Relaxed structures from a DFT study of interstitial O in a stack of monoclinic HfO2(010) between W(110) electrodes

They can include metastable forms and reference structures, such as a clean host or a free molecule. Learned potentials proposed many of the starting structures, and made any amorphous part.

A periodic cell (Hf56O113W75), relaxed in r2SCAN:
244
Lattice="10.59 0 0 -1.6816 10.0883 0 0.0803 -0.7164 30.0287" pbc="T T T"
W 0.758 6.17 0.047
W 6.121 7.556 0.01
W 5.529 2.245 0.062
W 3.197 4.245 0.148
W 8.499 5.528 0.124
W 3.318 6.873 0.083
W 6.789 1.112 2.086
W 9.534 1.813 2.131
W 4.086 0.466 2.154
W 1.651 2.478 2.174
W 4.347 3.16 2.216
W 7.053 3.842 2.194
W 9.81 4.494 2.177
W 1.903 5.177 2.244
W 7.356 6.53 2.218
W -0.53 7.199 2.223
W 2.173 7.88 2.229
W 4.886 8.548 2.167
W 7.62 9.208 2.159
W -0.274 9.893 2.156
W 4.658 5.856 2.262
W 8.156 2.692 4.236
W 8.054 0.111 4.373
W 0.188 0.82 4.413
W 2.879 1.5 4.434
W 5.571 2.148 4.408
W 0.489 3.523 4.441
W 5.866 4.856 4.441
W 6.138 7.539 4.436
W 8.841 8.216 4.426
W 0.94 8.914 4.438
W 3.658 9.566 4.411
W 3.148 4.183 4.476
W 8.596 5.539 4.453
W 0.715 6.234 4.479
W 3.414 6.888 4.459
O 9.284 3.743 5.452
W 6.831 1.174 6.617
W 9.585 1.793 6.64
W 4.939 8.593 6.627
W 1.429 -0.156 6.672
W 4.116 0.517 6.652
W 4.39 3.208 6.696
W 7.048 3.874 6.713
W 1.946 5.213 6.735
W 4.665 5.907 6.661
W 7.399 6.545 6.695
W -0.515 7.241 6.731
W 2.196 7.92 6.688
W 7.617 9.241 6.654
W 1.684 2.54 6.784
W -0.617 4.692 7.033
W 8.375 2.91 8.711
W 0.046 0.826 8.845
W 3.379 6.934 8.751
W 3.696 9.616 8.797
W 8.047 0.194 8.915
W 2.991 1.567 8.946
W 5.645 2.135 8.902
W 3.235 4.28 8.895
W 5.932 4.893 8.858
W 6.125 7.558 8.851
W 0.859 8.991 8.88
W 8.827 8.251 8.966
W 8.6 5.548 9.143
W 0.706 6.346 9.121
W 0.529 3.568 9.199
O 2.343 3.079 10.35
O 2.619 0.16 10.624
O 0.093 1.903 10.576
O 4.585 4.742 10.579
O 5.554 7.527 10.846
O 3.61 9.487 10.815
O 7.953 0.077 10.878
O 5.923 2.365 11.013
Hf 7.301 8.515 11.445
Hf 7.849 3.466 11.546
Hf 4.003 2.936 11.621
Hf 1.943 8.634 11.555
Hf 1.003 0.756 11.957
Hf 0.17 5.728 11.972
Hf 5.451 5.927 12.038
Hf 6.351 0.555 12.095
O 1.827 6.875 12.585
O 2.667 1.788 12.691
O 7.939 1.849 12.738
O 7.171 6.868 12.691
O 9.243 4.4 12.822
O 8.515 9.515 12.881
O 6.623 4.412 12.999
O 4.021 4.424 13.058
O 1.267 4.493 13.141
O 0.567 9.38 13.087
O 3.179 9.493 13.197
O 5.166 1.931 13.301
O -0.795 6.875 13.341
O 5.855 9.406 13.266
O 0.087 1.806 13.46
O 4.443 6.895 13.455
Hf 8.956 0.733 14.138
Hf 2.727 5.778 14.092
Hf 8.116 5.772 14.084
Hf 3.585 0.727 14.192
Hf -0.745 8.547 14.543
Hf 0.11 3.512 14.554
Hf 5.36 3.562 14.62
Hf 4.518 8.572 14.655
O 8.95 2.475 15.225
O 8.114 7.507 15.201
O 3.669 2.475 15.287
O 2.767 7.5 15.257
O 2.331 -0.143 15.617
O 10.306 -0.144 15.635
O 1.531 4.909 15.634
O 6.811 4.904 15.552
O 9.468 4.921 15.614
O 4.984 -0.118 15.743
O 7.663 -0.113 15.678
O 4.162 4.927 15.691
O 6.305 2.444 16.009
O 1.005 2.472 16.045
O 0.149 7.502 16.028
O 5.461 7.504 16.076
Hf 2.727 3.534 16.749
Hf 8.026 3.516 16.698
Hf 7.201 8.56 16.713
Hf 1.88 8.56 16.751
Hf 0.146 5.769 17.144
Hf 0.977 0.739 17.159
Hf 6.292 0.734 17.186
Hf 5.435 5.788 17.181
O 2.708 1.78 17.823
O 8.016 1.8 17.819
O 1.867 6.832 17.842
O 7.19 6.818 17.806
O 4.001 4.405 18.214
O 6.649 4.379 18.235
O 9.306 4.394 18.156
O 3.171 9.428 18.228
O 8.469 9.438 18.171
O 1.357 4.391 18.28
O 0.515 9.432 18.262
O 5.825 9.426 18.277
O 0.071 1.79 18.64
O 5.363 1.801 18.642
O -0.754 6.82 18.635
O 4.526 6.834 18.654
Hf 8.922 0.737 19.311
Hf 3.632 0.752 19.319
Hf 2.783 5.793 19.336
Hf 8.088 5.763 19.298
Hf 5.361 3.536 19.75
Hf -0.748 8.544 19.741
Hf 0.071 3.521 19.753
Hf 4.542 8.577 19.768
O 3.62 2.495 20.393
O 8.913 2.483 20.382
O 2.814 7.514 20.449
O 8.11 7.494 20.388
O 6.789 4.914 20.742
O 2.359 -0.142 20.767
O 7.64 -0.132 20.765
O 10.291 -0.143 20.841
O 1.499 4.931 20.79
O 4.994 -0.12 20.878
O 4.145 4.909 20.904
O 9.44 4.91 20.874
O 0.988 2.474 21.213
O 6.263 2.463 21.215
O 0.17 7.514 21.234
O 5.477 7.484 21.205
Hf 2.702 3.54 21.917
Hf 7.978 3.528 21.885
Hf 7.189 8.545 21.87
Hf 1.892 8.591 21.922
Hf 1.002 0.715 22.305
Hf 6.244 0.772 22.365
Hf 0.142 5.786 22.358
Hf 5.409 5.798 22.376
O 2.73 1.794 22.943
O 8.008 1.771 22.952
O 7.168 6.845 23.05
O 1.862 6.886 23.084
O 6.595 4.357 23.346
O 5.811 9.358 23.31
O 1.331 4.386 23.441
O 9.266 4.364 23.397
O 8.508 9.345 23.367
O 0.533 9.451 23.433
O 3.173 9.463 23.395
O 3.937 4.447 23.452
O 0.097 1.742 23.765
O -0.719 6.828 23.844
O 4.48 6.859 23.846
O 5.344 1.87 23.865
Hf 8.904 0.626 24.359
Hf 3.581 0.811 24.521
Hf 8.095 5.743 24.457
Hf 2.74 5.807 24.537
Hf -0.013 3.428 24.931
Hf 4.557 8.659 24.903
Hf 5.274 3.596 24.987
Hf -0.654 8.601 25.006
O 7.369 0.143 25.608
O 9.073 2.175 25.613
O 3.469 2.552 25.638
O 6.68 5.001 25.719
O 2.375 -0.106 25.919
O 4.944 -0.029 25.927
O 1.309 4.958 25.917
O 8.588 7.186 25.891
O 3.082 7.414 25.944
O 10.125 -0.393 26.078
O 9.257 4.633 26.129
O 3.953 4.948 26.217
O 5.837 7.606 26.284
O 0.527 7.587 26.417
O 0.844 2.413 26.504
O 6.128 2.676 26.587
Hf 2.442 3.607 27.082
Hf 1.973 8.911 27.154
Hf -0.208 5.956 27.316
Hf 6.413 0.759 27.366
Hf 9.927 1.248 27.371
Hf 7.5 4.087 27.35
Hf 7.495 8.09 27.358
Hf 4.512 6.583 27.478
O 8.236 -0.269 27.893
O 8.198 2.176 27.894
O 4.009 8.735 27.87
O 6.003 5.289 28.236
O 8.519 6.007 28.222
O 0.62 4.34 28.333
O 4.485 0.84 28.399
O 2.327 2.409 28.751
W 8.155 -0.6 29.923
W 2.984 0.708 29.859
W 8.366 2.21 29.918
W 0.515 2.715 29.934
W 3.713 8.703 29.86
W 0.314 -0.011 29.96
W 5.81 4.177 30.001
W 8.945 7.443 29.96
W 1.02 8.148 29.972

A periodic cell (Hf56O113W75), relaxed in r2SCAN:
244
Lattice="10.59 0 0 -1.6816 10.0883 0 0.0803 -0.7164 30.0287" pbc="T T T"
W 0.762 6.17 0.044
W 6.124 7.56 0.008
W 5.543 2.248 0.068
W 3.207 4.249 0.148
W 8.512 5.523 0.129
W 3.323 6.876 0.081
W 6.805 1.119 2.094
W 9.54 1.798 2.107
W 4.093 0.47 2.156
W 1.655 2.487 2.182
W 4.353 3.162 2.217
W 7.072 3.848 2.202
W 9.813 4.492 2.2
W 1.906 5.184 2.238
W 7.353 6.536 2.209
W -0.529 7.201 2.222
W 2.174 7.885 2.227
W 4.886 8.553 2.169
W 7.625 9.209 2.158
W -0.272 9.893 2.163
W 4.656 5.861 2.259
W 8.235 2.695 4.226
W 8.064 0.116 4.374
W 0.19 0.833 4.417
W 2.892 1.49 4.435
W 5.594 2.157 4.419
W 0.504 3.501 4.426
W 5.846 4.865 4.431
W 8.595 5.562 4.437
W 6.134 7.548 4.433
W 8.841 8.225 4.427
W 0.945 8.909 4.439
W 3.662 9.568 4.412
W 3.141 4.18 4.476
W 0.705 6.209 4.481
W 3.412 6.889 4.458
O 8.748 3.899 5.689
W 6.826 1.163 6.625
W 4.936 8.591 6.63
W 4.119 0.515 6.651
W 9.597 1.799 6.652
W 4.366 3.206 6.703
W 7.008 3.858 6.732
W 1.968 5.221 6.738
W 4.665 5.905 6.667
W 7.384 6.568 6.707
W -0.52 7.233 6.722
W 2.192 7.919 6.686
W 7.608 9.244 6.657
W -0.255 9.925 6.672
W 1.671 2.534 6.756
W -0.547 4.649 6.953
W 8.38 2.888 8.731
W 0.044 0.81 8.848
W 3.37 6.938 8.752
W 3.687 9.619 8.801
W 8.044 0.185 8.919
W 2.98 1.56 8.937
W 5.641 2.144 8.908
W 3.233 4.278 8.894
W 5.927 4.911 8.896
W 6.112 7.557 8.868
W 0.861 8.982 8.881
W 8.833 8.235 8.971
W 8.573 5.526 9.078
W 0.687 6.324 9.102
W 0.531 3.567 9.181
O 2.335 3.067 10.34
O 2.616 0.159 10.623
O 0.089 1.894 10.571
O 4.553 4.753 10.591
O 3.602 9.503 10.818
O 7.95 0.079 10.886
O 5.546 7.535 10.859
O 5.908 2.366 11.018
Hf 7.299 8.518 11.448
Hf 7.829 3.457 11.534
Hf 3.989 2.935 11.622
Hf 1.941 8.638 11.556
Hf 0.999 0.754 11.957
Hf 0.174 5.727 11.967
Hf 5.447 5.926 12.044
Hf 6.347 0.554 12.104
O 1.833 6.87 12.576
O 2.659 1.787 12.694
O 7.929 1.853 12.743
O 7.174 6.863 12.685
O 9.233 4.411 12.79
O 8.514 9.514 12.885
O 6.617 4.409 13.001
O 4.016 4.419 13.065
O 1.262 4.493 13.141
O 0.567 9.378 13.088
O 3.178 9.488 13.201
O 5.159 1.928 13.304
O -0.791 6.873 13.338
O 5.853 9.403 13.27
O 0.08 1.807 13.455
O 4.444 6.891 13.464
Hf 8.953 0.732 14.139
Hf 2.725 5.776 14.095
Hf 8.116 5.767 14.078
Hf 3.583 0.725 14.195
Hf -0.747 8.543 14.543
Hf 0.111 3.506 14.557
Hf 5.358 3.56 14.622
Hf 4.517 8.571 14.659
O 8.95 2.474 15.224
O 8.112 7.504 15.197
O 3.668 2.471 15.291
O 2.764 7.498 15.258
O 2.329 -0.147 15.618
O 10.304 -0.146 15.635
O 1.532 4.906 15.635
O 6.812 4.902 15.551
O 9.47 4.918 15.607
O 4.982 -0.121 15.745
O 7.662 -0.115 15.679
O 4.16 4.925 15.694
O 6.304 2.441 16.01
O 1.005 2.468 16.043
O 0.147 7.499 16.029
O 5.46 7.502 16.079
Hf 8.024 3.514 16.697
Hf 7.201 8.557 16.713
Hf 2.728 3.531 16.752
Hf 1.879 8.558 16.753
Hf 0.146 5.766 17.143
Hf 0.977 0.735 17.16
Hf 6.292 0.732 17.187
Hf 5.436 5.785 17.183
O 2.706 1.778 17.824
O 8.016 1.799 17.819
O 1.867 6.829 17.842
O 7.192 6.815 17.806
O 4.001 4.402 18.216
O 6.65 4.376 18.236
O 9.306 4.392 18.152
O 3.171 9.425 18.229
O 8.47 9.434 18.17
O 1.357 4.388 18.28
O 0.515 9.429 18.263
O 5.826 9.424 18.277
O 0.071 1.787 18.639
O 5.363 1.799 18.642
O -0.753 6.817 18.635
O 4.527 6.831 18.656
Hf 3.633 0.749 19.319
Hf 8.922 0.734 19.31
Hf 2.784 5.791 19.337
Hf 8.09 5.76 19.298
Hf -0.747 8.541 19.741
Hf 0.073 3.518 19.753
Hf 5.362 3.534 19.751
Hf 4.544 8.575 19.768
O 3.622 2.492 20.394
O 8.914 2.481 20.381
O 2.815 7.511 20.45
O 8.112 7.49 20.388
O 6.791 4.912 20.743
O 2.36 -0.145 20.768
O 7.641 -0.134 20.765
O 10.292 -0.146 20.84
O 1.5 4.929 20.791
O 4.996 -0.122 20.879
O 4.147 4.907 20.905
O 9.441 4.907 20.873
O 0.99 2.471 21.212
O 6.265 2.461 21.216
O 0.172 7.512 21.234
O 5.479 7.481 21.205
Hf 2.704 3.538 21.918
Hf 7.98 3.526 21.885
Hf 7.191 8.543 21.87
Hf 1.894 8.589 21.922
Hf 1.004 0.712 22.305
Hf 6.246 0.771 22.365
Hf 0.144 5.783 22.358
Hf 5.412 5.795 22.377
O 2.732 1.792 22.944
O 8.01 1.769 22.952
O 7.17 6.843 23.052
O 1.863 6.884 23.085
O 6.599 4.356 23.348
O 5.813 9.356 23.31
O 1.333 4.384 23.441
O 9.269 4.362 23.397
O 8.511 9.343 23.366
O 0.536 9.449 23.433
O 3.176 9.461 23.397
O 3.94 4.445 23.453
O 0.1 1.741 23.763
O -0.719 6.827 23.844
O 4.482 6.857 23.845
O 5.346 1.868 23.866
Hf 8.907 0.624 24.357
Hf 3.584 0.811 24.522
Hf 8.099 5.741 24.458
Hf 2.744 5.805 24.537
Hf -0.008 3.426 24.93
Hf 4.56 8.658 24.903
Hf 5.278 3.595 24.989
Hf -0.649 8.598 25.006
O 7.372 0.142 25.607
O 9.079 2.171 25.613
O 3.474 2.551 25.641
O 6.683 5.001 25.722
O 2.378 -0.108 25.921
O 4.947 -0.03 25.929
O 1.313 4.956 25.918
O 8.598 7.179 25.901
O 3.088 7.413 25.945
O 10.129 -0.396 26.076
O 9.261 4.63 26.126
O 3.957 4.947 26.218
O 5.842 7.606 26.284
O 0.536 7.583 26.411
O 0.851 2.412 26.503
O 6.135 2.675 26.588
Hf 2.446 3.608 27.084
Hf 1.977 8.906 27.153
Hf -0.205 5.956 27.312
Hf 6.418 0.758 27.366
Hf 9.935 1.245 27.369
Hf 7.506 4.088 27.353
Hf 7.499 8.091 27.359
Hf 4.516 6.583 27.477
O 8.241 -0.268 27.89
O 8.211 2.18 27.895
O 4.012 8.736 27.871
O 6.009 5.29 28.241
O 8.526 5.989 28.23
O 0.621 4.34 28.333
O 4.497 0.846 28.405
O 2.337 2.408 28.755
W 8.159 -0.6 29.921
W 3 0.706 29.863
W 8.373 2.209 29.918
W 0.526 2.708 29.938
W 3.721 8.709 29.864
W 0.33 -0.009 29.955
W 5.82 4.177 30.005
W 8.951 7.44 29.958
W 1.024 8.147 29.972

A periodic cell (Hf56O113W75), relaxed in r2SCAN:
244
Lattice="10.59 0 0 -1.6816 10.0883 0 0.0803 -0.7164 30.0287" pbc="T T T"
W 0.768 6.153 0.028
W 6.13 7.552 0
W 5.549 2.236 0.075
W 3.21 4.228 0.141
W 8.517 5.508 0.122
W 3.319 6.856 0.071
W 6.838 1.135 2.136
W 9.55 1.795 2.135
W 4.101 0.45 2.151
W 1.66 2.459 2.176
W 4.368 3.142 2.217
W 7.087 3.824 2.212
W 9.823 4.466 2.175
W 1.91 5.149 2.229
W 4.657 5.847 2.247
W 7.34 6.518 2.184
W -0.528 7.182 2.203
W 2.174 7.861 2.217
W 4.883 8.548 2.156
W 7.62 9.201 2.159
W -0.267 9.866 2.151
W 8.588 5.501 4.347
W 8.063 0.129 4.379
W 0.196 0.788 4.412
W 2.898 1.461 4.423
W 5.614 2.141 4.409
W 8.335 2.791 4.396
W 0.459 3.467 4.439
W 5.854 4.832 4.423
W 3.397 6.862 4.44
W 6.111 7.543 4.414
W 8.829 8.203 4.405
W 0.936 8.867 4.428
W 3.66 9.549 4.403
W 3.158 4.144 4.462
W 0.709 6.167 4.452
O 8.67 5.51 6.375
W 4.122 0.467 6.641
W 6.832 1.155 6.613
W 9.592 1.747 6.636
W 4.873 8.591 6.62
W 1.724 2.429 6.747
W 4.408 3.158 6.683
W 7.104 3.829 6.657
W 1.965 5.131 6.709
W 4.621 5.874 6.659
W 7.136 6.641 6.702
W -0.536 7.149 6.723
W 2.161 7.863 6.666
W 7.579 9.197 6.651
W -0.268 9.845 6.67
W -0.486 4.318 6.86
W 8.364 2.89 8.698
W 3.347 6.892 8.725
W 3.654 9.573 8.79
W 8.044 0.171 8.907
W 0.035 0.717 8.875
W 2.976 1.482 8.915
W 5.658 2.145 8.884
W 3.237 4.202 8.86
W 5.941 4.868 8.903
W 6.044 7.565 8.897
W 0.84 8.886 8.869
W 0.637 6.201 9.008
W 8.788 8.158 8.97
W 0.511 3.502 9.165
W 8.59 5.457 9.32
O 2.351 2.983 10.307
O 2.56 0.104 10.591
O 0.083 1.842 10.564
O 4.509 4.794 10.563
O 3.588 9.577 10.815
O 7.956 0.093 10.879
O 5.533 7.565 10.902
O 5.908 2.379 11.004
Hf 7.291 8.525 11.468
Hf 3.997 2.95 11.6
Hf 7.851 3.529 11.56
Hf 1.958 8.669 11.572
Hf 0.078 5.708 11.947
Hf 1.002 0.76 11.979
Hf 5.448 5.926 12.032
Hf 6.364 0.587 12.107
O 1.814 6.853 12.473
O 2.682 1.778 12.671
O 7.945 1.871 12.746
O 7.14 6.898 12.741
O 9.242 4.385 12.904
O 8.518 9.522 12.897
O 4.009 4.425 13.049
O 6.614 4.43 13.014
O 1.235 4.507 13.115
O 0.574 9.381 13.091
O 3.18 9.503 13.193
O 5.167 1.946 13.305
O -0.801 6.881 13.345
O 5.854 9.421 13.274
O 4.418 6.899 13.443
O 0.094 1.819 13.47
Hf 2.698 5.793 14.049
Hf 8.951 0.753 14.146
Hf 8.098 5.79 14.109
Hf 3.59 0.736 14.199
Hf 0.094 3.537 14.553
Hf 5.348 3.574 14.624
Hf -0.751 8.557 14.553
Hf 4.514 8.57 14.647
O 8.948 2.482 15.243
O 2.734 7.514 15.219
O 8.117 7.518 15.222
O 3.66 2.482 15.284
O 2.327 -0.133 15.615
O 10.303 -0.134 15.642
O 1.519 4.921 15.612
O 6.799 4.915 15.565
O 9.455 4.935 15.637
O 4.982 -0.117 15.738
O 7.66 -0.105 15.683
O 4.146 4.939 15.685
O 0.996 2.487 16.05
O 6.295 2.453 16.013
O 0.141 7.512 16.036
O 5.448 7.51 16.076
Hf 2.715 3.549 16.741
Hf 8.018 3.523 16.709
Hf 1.875 8.564 16.746
Hf 7.193 8.573 16.724
Hf 0.139 5.777 17.148
Hf 6.288 0.74 17.185
Hf 0.974 0.754 17.159
Hf 5.425 5.792 17.181
O 2.707 1.792 17.819
O 8.008 1.807 17.826
O 1.871 6.837 17.832
O 7.179 6.826 17.811
O 3.995 4.412 18.212
O 6.642 4.387 18.241
O 9.299 4.399 18.168
O 3.167 9.434 18.224
O 8.465 9.446 18.176
O 1.351 4.401 18.276
O 0.513 9.44 18.259
O 5.82 9.433 18.281
O 0.068 1.798 18.643
O 5.36 1.807 18.643
O -0.758 6.827 18.636
O 4.522 6.841 18.657
Hf 8.918 0.744 19.316
Hf 3.629 0.759 19.314
Hf 2.781 5.799 19.335
Hf 8.082 5.771 19.301
Hf -0.751 8.553 19.74
Hf 0.068 3.529 19.755
Hf 5.356 3.541 19.75
Hf 4.538 8.583 19.77
O 3.616 2.5 20.392
O 8.912 2.489 20.388
O 2.809 7.52 20.448
O 8.109 7.501 20.39
O 6.786 4.92 20.746
O 2.356 -0.136 20.766
O 7.637 -0.126 20.768
O 10.289 -0.137 20.843
O 1.496 4.937 20.788
O 4.991 -0.114 20.878
O 4.141 4.915 20.904
O 9.436 4.917 20.877
O 0.986 2.48 21.214
O 6.26 2.47 21.216
O 0.168 7.521 21.234
O 5.475 7.489 21.206
Hf 2.7 3.545 21.916
Hf 7.976 3.534 21.887
Hf 7.187 8.549 21.872
Hf 1.889 8.597 21.921
Hf 1.001 0.72 22.304
Hf 6.241 0.778 22.364
Hf 0.14 5.793 22.357
Hf 5.409 5.801 22.377
O 2.729 1.8 22.946
O 8.005 1.777 22.955
O 1.86 6.892 23.084
O 7.165 6.85 23.055
O 5.809 9.364 23.31
O 1.33 4.392 23.439
O 6.596 4.363 23.351
O 9.265 4.369 23.396
O 8.508 9.349 23.369
O 0.533 9.457 23.433
O 3.173 9.468 23.396
O 3.938 4.45 23.452
O 0.093 1.747 23.761
O -0.724 6.833 23.843
O 4.478 6.864 23.844
O 5.344 1.874 23.867
Hf 8.903 0.631 24.357
Hf 3.582 0.817 24.523
Hf 8.095 5.745 24.46
Hf 2.742 5.81 24.534
Hf -0.01 3.43 24.927
Hf 4.558 8.665 24.901
Hf 5.276 3.599 24.992
Hf -0.649 8.604 25.007
O 7.373 0.143 25.611
O 9.076 2.174 25.616
O 3.473 2.556 25.642
O 6.681 5.005 25.727
O 2.379 -0.104 25.922
O 4.947 -0.025 25.93
O 1.31 4.961 25.914
O 8.608 7.177 25.909
O 3.09 7.417 25.943
O 10.129 -0.393 26.079
O 9.258 4.631 26.118
O 3.954 4.951 26.216
O 5.845 7.607 26.278
O 0.541 7.587 26.404
O 0.851 2.413 26.495
O 6.133 2.676 26.59
Hf 2.442 3.612 27.084
Hf 1.98 8.908 27.152
Hf -0.206 5.958 27.299
Hf 6.419 0.759 27.369
Hf 9.935 1.252 27.368
Hf 7.506 4.088 27.355
Hf 7.499 8.096 27.355
Hf 4.517 6.588 27.471
O 8.243 -0.268 27.896
O 8.21 2.181 27.902
O 4.015 8.736 27.87
O 6.006 5.293 28.247
O 8.532 5.963 28.231
O 0.609 4.328 28.322
O 4.505 0.843 28.411
O 2.338 2.394 28.743
W 8.161 -0.603 29.925
W 3 0.691 29.858
W 8.375 2.186 29.931
W 0.533 2.686 29.935
W 8.946 7.426 29.942
W 3.726 8.696 29.872
W 0.323 -0.024 29.959
W 5.828 4.158 30.007
W 1.024 8.135 29.962

A periodic cell (Hf56O113W75), relaxed in r2SCAN:
244
Lattice="10.59 0 0 -1.6816 10.0883 0 0.0803 -0.7164 30.0287" pbc="T T T"
W 0.76 6.168 0.029
W 6.124 7.56 -0.002
W 5.541 2.25 0.066
W 3.202 4.24 0.142
W 8.506 5.527 0.116
W 3.316 6.869 0.075
W 4.103 0.452 2.132
W 6.822 1.146 2.141
W 9.523 1.808 2.13
W 1.631 2.458 2.13
W -0.286 9.874 2.145
W 4.364 3.157 2.218
W 7.075 3.839 2.214
W 9.787 4.49 2.173
W 1.892 5.159 2.237
W 4.678 5.877 2.228
W 7.35 6.529 2.203
W -0.538 7.188 2.213
W 2.171 7.875 2.213
W 4.884 8.56 2.164
W 7.61 9.209 2.158
W 8.054 0.131 4.388
W 0.14 0.771 4.406
W 2.91 1.407 4.384
W 5.594 2.154 4.423
W 8.295 2.819 4.409
W 0.326 3.499 4.405
W 3.265 4.296 4.388
W 5.89 4.864 4.436
W 3.414 6.908 4.442
W 6.127 7.555 4.422
W 8.826 8.196 4.425
W 0.93 8.872 4.426
W 3.655 9.569 4.412
W 8.574 5.517 4.454
W 0.687 6.187 4.467
O 2.062 3.007 5.246
W 6.816 1.142 6.619
W 9.532 1.785 6.633
W 4.915 8.569 6.627
W 4.094 0.495 6.667
W 4.426 3.189 6.745
W 7.093 3.839 6.668
W -0.753 4.517 6.727
W 4.656 5.879 6.662
W 7.376 6.515 6.684
W -0.551 7.178 6.706
W 2.167 7.874 6.673
W 7.583 9.19 6.663
W -0.29 9.869 6.68
W 1.898 5.204 6.751
W 1.559 2.439 7.056
W 8.339 2.865 8.715
W 3.363 6.906 8.733
W 3.657 9.56 8.796
W 8.029 0.166 8.907
W -0.001 0.716 8.909
W 5.644 2.142 8.902
W 3.206 4.238 8.877
W 5.906 4.887 8.899
W 6.085 7.525 8.882
W 0.854 8.904 8.879
W 3.002 1.482 9.001
W 0.633 6.24 8.991
W 8.791 8.169 8.962
W 8.556 5.476 9.055
W 0.454 3.483 9.211
O 2.321 3.046 10.354
O 2.57 0.105 10.625
O 0.077 1.851 10.596
O 4.525 4.785 10.583
O 3.599 9.562 10.817
O 7.94 0.08 10.881
O 5.552 7.548 10.873
O 5.913 2.379 11.026
Hf 7.299 8.531 11.447
Hf 7.834 3.461 11.527
Hf 3.991 2.948 11.616
Hf 1.967 8.655 11.565
Hf 0.158 5.728 11.94
Hf 1.003 0.741 11.986
Hf 5.457 5.926 12.04
Hf 6.358 0.571 12.117
O 1.849 6.852 12.508
O 2.679 1.774 12.687
O 7.945 1.858 12.745
O 7.179 6.872 12.689
O 9.238 4.417 12.784
O 8.52 9.51 12.901
O 6.621 4.416 13.006
O 4.017 4.424 13.065
O 1.251 4.506 13.129
O 0.582 9.368 13.099
O 3.186 9.492 13.199
O 5.169 1.935 13.315
O -0.777 6.873 13.332
O 5.86 9.409 13.276
O 0.092 1.809 13.471
O 4.445 6.895 13.457
Hf 8.958 0.737 14.148
Hf 2.722 5.783 14.078
Hf 8.118 5.772 14.076
Hf 3.594 0.729 14.203
Hf -0.743 8.543 14.548
Hf 0.113 3.517 14.558
Hf 5.361 3.569 14.623
Hf 4.523 8.569 14.658
O 8.952 2.482 15.226
O 2.752 7.506 15.236
O 8.117 7.505 15.198
O 3.668 2.478 15.29
O 2.332 -0.141 15.621
O 10.308 -0.144 15.64
O 1.534 4.91 15.624
O 6.815 4.908 15.553
O 9.472 4.925 15.607
O 4.988 -0.12 15.744
O 7.667 -0.111 15.683
O 4.159 4.934 15.691
O 6.304 2.447 16.013
O 1.004 2.477 16.047
O 0.148 7.502 16.033
O 5.459 7.505 16.081
Hf 8.025 3.519 16.7
Hf 7.204 8.56 16.716
Hf 2.728 3.538 16.75
Hf 1.881 8.56 16.753
Hf 0.148 5.769 17.144
Hf 0.98 0.741 17.162
Hf 6.295 0.736 17.189
Hf 5.436 5.787 17.183
O 2.71 1.783 17.823
O 8.018 1.802 17.819
O 1.874 6.83 17.835
O 7.193 6.818 17.805
O 4.003 4.406 18.215
O 6.651 4.38 18.237
O 9.307 4.396 18.153
O 3.173 9.429 18.227
O 8.472 9.438 18.172
O 1.358 4.393 18.278
O 0.518 9.432 18.261
O 5.828 9.426 18.278
O 0.073 1.791 18.64
O 5.365 1.802 18.643
O -0.75 6.82 18.635
O 4.529 6.835 18.656
Hf 8.924 0.737 19.313
Hf 3.634 0.753 19.319
Hf 2.786 5.794 19.338
Hf 8.091 5.764 19.3
Hf -0.746 8.545 19.742
Hf 0.073 3.522 19.754
Hf 5.362 3.537 19.751
Hf 4.544 8.578 19.769
O 3.621 2.495 20.393
O 8.914 2.485 20.382
O 2.814 7.515 20.448
O 8.112 7.494 20.388
O 6.791 4.915 20.742
O 2.36 -0.141 20.766
O 7.641 -0.131 20.765
O 10.292 -0.143 20.84
O 1.5 4.932 20.788
O 4.995 -0.119 20.878
O 4.146 4.91 20.904
O 9.441 4.911 20.872
O 0.989 2.474 21.212
O 6.263 2.465 21.216
O 0.172 7.515 21.233
O 5.479 7.484 21.204
Hf 2.703 3.541 21.918
Hf 7.979 3.529 21.885
Hf 7.189 8.545 21.87
Hf 1.892 8.592 21.922
Hf 1.002 0.716 22.305
Hf 6.243 0.775 22.366
Hf 0.142 5.787 22.358
Hf 5.41 5.798 22.378
O 2.73 1.795 22.944
O 8.007 1.772 22.952
O 7.167 6.847 23.053
O 1.86 6.887 23.083
O 6.597 4.358 23.348
O 5.811 9.359 23.308
O 1.331 4.387 23.438
O 9.266 4.365 23.394
O 8.509 9.346 23.365
O 0.534 9.452 23.432
O 3.172 9.465 23.396
O 3.938 4.448 23.451
O 0.095 1.743 23.761
O -0.724 6.83 23.84
O 4.478 6.861 23.841
O 5.343 1.871 23.865
Hf 8.904 0.626 24.357
Hf 3.58 0.815 24.524
Hf 8.096 5.741 24.459
Hf 2.741 5.808 24.535
Hf -0.013 3.428 24.929
Hf 4.555 8.661 24.9
Hf 5.273 3.597 24.99
Hf -0.651 8.602 25.005
O 7.368 0.143 25.606
O 9.073 2.172 25.612
O 3.468 2.555 25.639
O 6.677 5.003 25.721
O 2.374 -0.105 25.92
O 4.943 -0.026 25.93
O 1.306 4.962 25.913
O 8.604 7.177 25.903
O 3.087 7.415 25.941
O 10.124 -0.395 26.075
O 9.254 4.629 26.12
O 3.952 4.951 26.215
O 5.841 7.606 26.276
O 0.538 7.585 26.398
O 0.845 2.414 26.499
O 6.127 2.673 26.588
Hf 2.436 3.616 27.08
Hf 1.975 8.905 27.152
Hf -0.216 5.965 27.303
Hf 6.415 0.755 27.365
Hf 9.926 1.248 27.368
Hf 7.498 4.087 27.352
Hf 7.495 8.091 27.354
Hf 4.515 6.589 27.474
O 8.235 -0.271 27.891
O 8.202 2.181 27.898
O 4.006 8.735 27.869
O 5.998 5.289 28.241
O 8.516 5.981 28.223
O 0.606 4.341 28.325
O 4.501 0.841 28.417
O 2.333 2.408 28.741
W 2.979 0.704 29.85
W 8.153 -0.594 29.923
W 8.358 2.192 29.926
W 0.52 2.698 29.926
W 8.941 7.44 29.947
W 3.719 8.713 29.875
W 0.309 -0.013 29.951
W 5.826 4.168 30.008
W 1.004 8.14 29.951
